Relaxed point defects in La2Ir2O7 (Fd-3m)

Each is one defect in a periodic cell, named by the atoms that it adds and removes. Nearby atoms may have rearranged, and its site needn't be the most stable one. Unless it was free, the lattice is the bulk crystal's, which may come from another functional.

One O vacancy (Ir16La16O55), relaxed in PBEsol:
87
Lattice="0 10.4275 0 -10.4275 0 0 0 0 10.4275" pbc="T T T"
La -0.015 0.001 0.001
La -5.221 5.185 0.024
Ir -0.001 5.227 0
Ir -7.81 7.844 0.015
Ir -5.252 0.131 0.131
O -1.312 3.929 0.821
O -6.572 9.231 0.892
O -9.126 1.303 1.303
O -1.777 1.303 1.303
O -3.904 3.38 1.306
O -9.15 4.399 1.311
O -6.981 6.517 1.303
O -3.919 6.517 1.303
O -0.828 6.517 1.303
O -9.15 8.635 1.296
O -3.904 9.654 1.301
O -6.572 3.803 1.714
O -1.312 9.105 1.785
Ir -5.252 2.476 2.476
La -0.015 2.606 2.606
Ir -7.81 5.19 2.591
La -2.633 5.214 2.629
La -5.221 7.849 2.582
Ir -0.001 7.807 2.607
La -7.878 10.397 2.638
Ir -2.603 10.425 2.61
O -3.904 1.306 3.38
O -9.093 6.515 3.43
O -6.572 1.714 3.803
O -1.312 0.821 3.929
O -8.644 3.899 3.899
O -4.392 3.915 3.915
O -1.306 3.914 3.914
O -6.496 6.017 3.888
O -1.297 6.987 3.918
O -9.603 9.11 3.925
O -6.517 9.117 3.917
O -3.433 9.126 3.909
O -9.15 1.311 4.399
O -3.923 6.536 4.386
La -5.221 0.024 5.185
Ir -0.001 0 5.227
Ir -7.81 2.591 5.19
La -2.633 2.629 5.214
La -10.414 5.208 5.208
Ir -5.206 5.206 5.206
La -7.797 7.808 5.226
Ir -2.606 7.82 5.215
O -6.496 3.888 6.017
O -1.297 9.116 6.048
O -6.981 1.303 6.517
O -3.919 1.303 6.517
O -0.828 1.303 6.517
O -9.093 3.43 6.515
O -3.923 4.386 6.536
O -9.121 6.517 6.517
O -6.026 6.517 6.517
O -1.783 6.517 6.517
O -3.923 8.648 6.499
O -9.093 9.604 6.519
O -1.297 3.918 6.987
O -6.496 9.146 7.017
Ir -7.81 0.015 7.844
La -5.221 2.582 7.849
Ir -0.001 2.607 7.807
La -7.797 5.226 7.808
Ir -2.606 5.215 7.82
La -10.414 7.826 7.826
Ir -5.206 7.829 7.829
La -2.633 10.406 7.821
O -9.15 1.296 8.635
O -3.923 6.499 8.648
O -1.312 1.785 9.105
O -9.603 3.925 9.11
O -6.517 3.917 9.117
O -3.433 3.909 9.126
O -1.297 6.048 9.116
O -6.496 7.017 9.146
O -8.644 9.135 9.135
O -4.392 9.119 9.119
O -1.306 9.121 9.121
O -6.572 0.892 9.231
O -9.093 6.519 9.604
O -3.904 1.301 9.654
La -7.878 2.638 10.397
Ir -2.603 2.61 10.425
La -2.633 7.821 10.406
